Relaxed structures: Fm-3m Al(110) on Pnma Nd2S3(101)

6 cells of Al(110) on 1 of Nd2S3(101), with [001] along [010]; the film is strained by +2.6% and +1.7% in the plane and −1.3% along its normal. The learned potential PET-MAD placed the film on the substrate, for up to three pairs of terminations. DFT then relaxed up to 6 Å on each side of the interface, with the rest of the substrate held and the rest of the film rigid, and the same atoms of each slab alone.

The interface (54 Al, 32 Nd and 48 S atoms), relaxed in r2SCAN+rVV10:
134
Lattice="4.0437 0 0 0 17.3179 0 0 0 53.76" pbc="T T F"
Nd 1.009 9.821 6.859
S 3.033 7.912 7.124
S 3.032 11.866 7.075
S 3.034 4.715 8.017
Nd 1.013 2.804 8.683
Nd 1.01 12.854 9.05
Nd 1.013 6.623 9.1
S 1.014 15.518 9.249
S 3.037 1.199 9.605
S 1.012 9.787 9.637
S 3.034 12.823 11.008
S 1.012 4.17 11.14
S 3.035 7.074 11.145
Nd 3.036 15.897 11.157
Nd 3.034 9.918 11.669
Nd 3.035 2.452 12.292
S 1.014 0.459 12.415
S 1.011 14.789 13.281
Nd 1.011 6.345 13.372
S 1.011 11.043 13.375
S 3.033 8.331 14.175
Nd 3.033 13.03 14.178
S 3.033 4.585 14.269
S 3.033 1.567 15.082
Nd 1.011 16.87 15.263
Nd 1.011 9.454 15.858
Nd 1.011 3.438 16.126
S 1.011 12.302 16.237
S 3.033 15.221 16.349
S 1.011 6.503 16.473
S 3.033 9.642 17.823
S 1.011 0.924 17.947
S 3.033 3.843 18.059
Nd 3.033 12.707 18.169
Nd 3.033 6.691 18.438
Nd 3.033 16.593 19.033
S 1.011 14.578 19.213
S 1.011 11.56 20.026
Nd 1.011 3.116 20.117
S 1.011 7.814 20.12
S 3.033 5.102 20.92
Nd 3.033 9.801 20.923
S 3.033 1.356 21.014
S 3.033 15.656 21.827
Nd 1.011 13.641 22.008
Nd 1.011 6.225 22.602
Nd 1.011 0.209 22.871
S 1.011 9.073 22.981
S 3.033 11.992 23.093
S 1.011 3.274 23.217
S 3.033 6.413 24.568
S 1.011 15.013 24.692
S 3.033 0.614 24.804
Nd 3.033 9.478 24.914
Nd 3.033 3.462 25.183
Nd 3.033 13.364 25.777
S 1.011 11.349 25.958
S 1.011 8.331 26.771
S 1.011 4.585 26.865
Nd 1.011 17.204 26.862
S 3.033 1.873 27.665
Nd 3.033 6.572 27.668
S 3.033 15.445 27.759
S 3.033 12.422 28.584
Nd 1.011 10.451 28.786
Nd 1.011 3.027 29.284
S 1.011 0.08 29.81
S 1.011 5.903 29.808
Nd 1.011 14.308 29.782
S 3.033 8.825 30.039
S 3.033 3.116 31.223
S 1.011 11.778 31.363
Nd 3.033 0.053 31.645
S 3.033 14.727 31.677
Nd 3.033 6.478 31.752
Nd 3.033 10.47 32.61
S 1.011 8.394 33.072
S 1.011 5.095 33.434
S 1.011 0.874 33.548
Nd 3.033 3.062 34.005
Al 1.012 8.595 35.442
Al 1.012 11.576 35.556
Al 1.012 5.75 35.68
Al 1.012 14.417 35.656
Al 1.012 17.223 35.675
Al 1.012 2.871 36.231
Al 3.034 10.067 36.784
Al 3.034 7.269 36.877
Al 3.034 12.963 36.936
Al 3.034 15.805 36.97
Al 3.034 1.309 37.091
Al 3.034 4.459 37.126
Al 1.012 8.679 38.377
Al 1.012 11.502 38.359
Al 1.012 14.397 38.442
Al 1.012 5.874 38.499
Al 1.012 17.234 38.502
Al 1.012 2.898 38.712
Al 3.034 10.106 39.779
Al 3.034 12.942 39.797
Al 3.034 1.375 39.887
Al 3.034 4.411 39.903
Al 3.034 7.275 39.863
Al 3.034 15.813 39.859
Al 1.012 2.882 41.299
Al 1.012 5.769 41.299
Al 1.012 8.655 41.299
Al 1.012 11.541 41.299
Al 1.012 14.428 41.299
Al 1.012 17.314 41.299
Al 3.031 1.436 42.713
Al 3.031 4.323 42.713
Al 3.031 7.209 42.713
Al 3.031 10.095 42.713
Al 3.031 12.982 42.713
Al 3.031 15.868 42.713
Al 1.011 2.879 44.056
Al 1.011 5.765 44.056
Al 1.011 8.651 44.056
Al 1.011 11.538 44.056
Al 1.011 14.424 44.056
Al 1.011 17.31 44.056
Al 3.032 1.43 45.526
Al 3.032 4.316 45.526
Al 3.032 7.202 45.526
Al 3.032 10.089 45.526
Al 3.032 12.975 45.526
Al 3.032 15.861 45.526
Al 1.011 2.871 46.791
Al 1.011 5.757 46.791
Al 1.011 8.643 46.791
Al 1.011 11.53 46.791
Al 1.011 14.416 46.791
Al 1.011 17.302 46.791

The slab of Pnma Nd2S3(101) alone (32 Nd and 48 S atoms), relaxed in r2SCAN+rVV10:
80
Lattice="4.0437 0 0 0 17.3179 0 0 0 40.96" pbc="T T F"
Nd 1.009 9.821 6.816
S 3.032 11.866 7.032
S 3.033 7.912 7.082
S 3.034 4.715 7.974
Nd 1.013 2.804 8.64
Nd 1.01 12.854 9.007
Nd 1.013 6.623 9.057
S 1.014 15.518 9.206
S 3.037 1.199 9.563
S 1.012 9.787 9.594
S 3.034 12.823 10.965
S 1.012 4.17 11.097
S 3.035 7.074 11.102
Nd 3.036 15.897 11.114
Nd 3.034 9.918 11.626
Nd 3.035 2.452 12.25
S 1.014 0.459 12.373
S 1.011 14.789 13.239
Nd 1.011 6.345 13.33
S 1.011 11.043 13.333
S 3.033 8.331 14.133
Nd 3.033 13.03 14.136
S 3.033 4.585 14.226
S 3.033 1.567 15.04
Nd 1.011 16.87 15.22
Nd 1.011 9.454 15.815
Nd 1.011 3.438 16.084
S 1.011 12.302 16.194
S 3.033 15.221 16.306
S 1.011 6.503 16.43
S 3.033 9.642 17.78
S 1.011 0.924 17.904
S 3.033 3.843 18.016
Nd 3.033 12.707 18.127
Nd 3.033 6.691 18.395
Nd 3.033 16.593 18.99
S 1.011 14.578 19.171
S 1.011 11.56 19.984
Nd 1.011 3.116 20.075
S 1.011 7.814 20.078
S 3.033 5.102 20.878
Nd 3.033 9.801 20.881
S 3.033 1.356 20.971
S 3.033 15.656 21.785
Nd 1.011 13.641 21.965
Nd 1.011 6.225 22.56
Nd 1.011 0.209 22.828
S 1.011 9.073 22.939
S 3.033 11.992 23.051
S 1.011 3.274 23.175
S 3.033 6.413 24.525
S 1.011 15.013 24.649
S 3.033 0.614 24.761
Nd 3.033 9.478 24.871
Nd 3.033 3.462 25.14
Nd 3.033 13.364 25.735
S 1.011 11.349 25.915
S 1.011 8.331 26.729
S 1.011 4.585 26.822
Nd 1.011 17.204 26.819
S 3.033 1.873 27.622
Nd 3.033 6.572 27.625
S 3.033 15.445 27.716
S 3.033 12.445 28.533
Nd 1.011 10.48 28.642
Nd 1.011 3.017 29.239
S 3.033 8.73 29.722
S 1.012 5.843 29.788
Nd 1.011 14.329 29.775
S 1.011 0.108 29.88
S 3.033 3.149 31.196
S 1.011 11.706 31.303
S 3.033 14.747 31.636
Nd 3.033 0.075 31.772
Nd 3.033 6.276 31.82
Nd 3.033 10.046 32.09
S 1.011 8.183 32.803
S 1.011 1.06 33.697
S 1.011 4.944 33.68
Nd 3.033 3.067 33.876

The strained slab of Fm-3m Al(110) alone (54 Al atoms), relaxed in r2SCAN+rVV10:
54
Lattice="4.0437 0 0 0 17.3179 0 0 0 24" pbc="T T F"
Al 1.016 0.015 6.44
Al 1.016 2.901 6.44
Al 1.016 5.788 6.44
Al 1.016 8.674 6.44
Al 1.016 11.56 6.44
Al 1.016 14.447 6.44
Al 3.038 1.459 7.719
Al 3.038 4.345 7.718
Al 3.038 7.231 7.719
Al 3.038 10.117 7.719
Al 3.038 13.004 7.719
Al 3.038 15.89 7.719
Al 1.016 0.016 9.173
Al 1.016 2.902 9.173
Al 1.016 5.789 9.173
Al 1.016 8.675 9.173
Al 1.016 11.561 9.173
Al 1.016 14.448 9.173
Al 3.038 1.46 10.545
Al 3.038 4.346 10.545
Al 3.038 7.233 10.545
Al 3.038 10.119 10.545
Al 3.038 13.005 10.545
Al 3.038 15.892 10.545
Al 1.016 0.019 11.995
Al 1.016 2.906 11.995
Al 1.016 5.792 11.995
Al 1.016 8.678 11.995
Al 1.016 11.565 11.995
Al 1.016 14.451 11.995
Al 3.035 1.46 13.409
Al 3.035 4.346 13.409
Al 3.035 7.232 13.409
Al 3.035 10.119 13.409
Al 3.035 13.005 13.409
Al 3.035 15.891 13.409
Al 1.015 0.016 14.752
Al 1.015 2.902 14.752
Al 1.015 5.788 14.752
Al 1.015 8.675 14.752
Al 1.015 11.561 14.752
Al 1.015 14.447 14.752
Al 3.036 1.453 16.222
Al 3.036 4.339 16.222
Al 3.036 7.226 16.222
Al 3.036 10.112 16.222
Al 3.036 12.998 16.222
Al 3.036 15.884 16.222
Al 1.015 0.008 17.487
Al 1.015 2.894 17.487
Al 1.015 5.78 17.487
Al 1.015 8.667 17.487
Al 1.015 11.553 17.487
Al 1.015 14.439 17.487
